Relaxed surfaces of Al (Fm-3m)

Miller indices refer to the conventional cell with roughly a = 4.0 Å. A slab's termination, or an adsorbate's site, needn't be the most stable one. Unless it was free, the lattice is the bulk crystal's, which may come from another functional.

A (111) slab (Al4), relaxed in RPBE:
4
Lattice="2.8746 0 0 -1.4373 2.4895 0 0 0 20.9613" pbc="T T F"
Al 0 0 6.949
Al 0 1.66 9.323
Al 1.437 0.83 11.638
Al 0 0 14.013

A (111) slab with O added as an adsorbate (Al28O), relaxed in RPBE with the first 14 atoms held:
29
Lattice="-1.4373 7.4684 0 -7.1865 2.4895 0 0 0 20.9613" pbc="T T F"
Al 0 0 5.699
Al -4.312 2.489 5.699
Al -1.437 2.489 5.699
Al -5.749 4.979 5.699
Al -2.875 4.979 5.699
Al -7.186 7.468 5.699
Al -4.312 7.468 5.699
Al -2.875 1.66 8.073
Al -7.186 4.149 8.073
Al -4.312 4.149 8.073
Al -1.437 4.149 8.073
Al -5.749 6.639 8.073
Al -2.875 6.639 8.073
Al -7.186 9.128 8.073
Al -5.76 3.32 10.341
Al -2.869 3.328 10.341
Al -7.186 5.809 10.337
Al -5.745 8.289 10.341
Al -1.441 0.818 10.369
Al -4.3 5.811 10.369
Al -1.446 5.818 10.369
Al -4.312 2.489 12.746
Al -1.438 2.533 12.678
Al -5.786 4.957 12.678
Al -7.148 7.447 12.678
Al -7.133 2.496 12.759
Al -2.896 4.93 12.759
Al -4.344 7.512 12.759
O -2.875 6.639 13.535

A (111) slab with O added as an adsorbate (Al28O), relaxed in RPBE with the first 14 atoms held:
29
Lattice="-1.4373 7.4684 0 -7.1865 2.4895 0 0 0 20.9613" pbc="T T F"
Al 0 0 5.699
Al -4.312 2.489 5.699
Al -1.437 2.489 5.699
Al -5.749 4.979 5.699
Al -2.875 4.979 5.699
Al -7.186 7.468 5.699
Al -4.312 7.468 5.699
Al -2.875 1.66 8.073
Al -7.186 4.149 8.073
Al -4.312 4.149 8.073
Al -1.437 4.149 8.073
Al -5.749 6.639 8.073
Al -2.875 6.639 8.073
Al -7.186 9.128 8.073
Al -1.437 0.83 10.278
Al -5.774 3.31 10.343
Al -2.854 3.302 10.343
Al -4.307 5.835 10.343
Al -7.181 5.797 10.358
Al -1.45 5.811 10.358
Al -5.741 8.309 10.358
Al -4.402 2.527 12.681
Al -1.372 2.548 12.721
Al -2.862 4.883 12.681
Al -5.672 5.038 12.681
Al -4.395 7.496 12.721
Al -8.606 9.872 12.721
Al -7.186 7.468 12.786
O -1.437 0.83 13.475
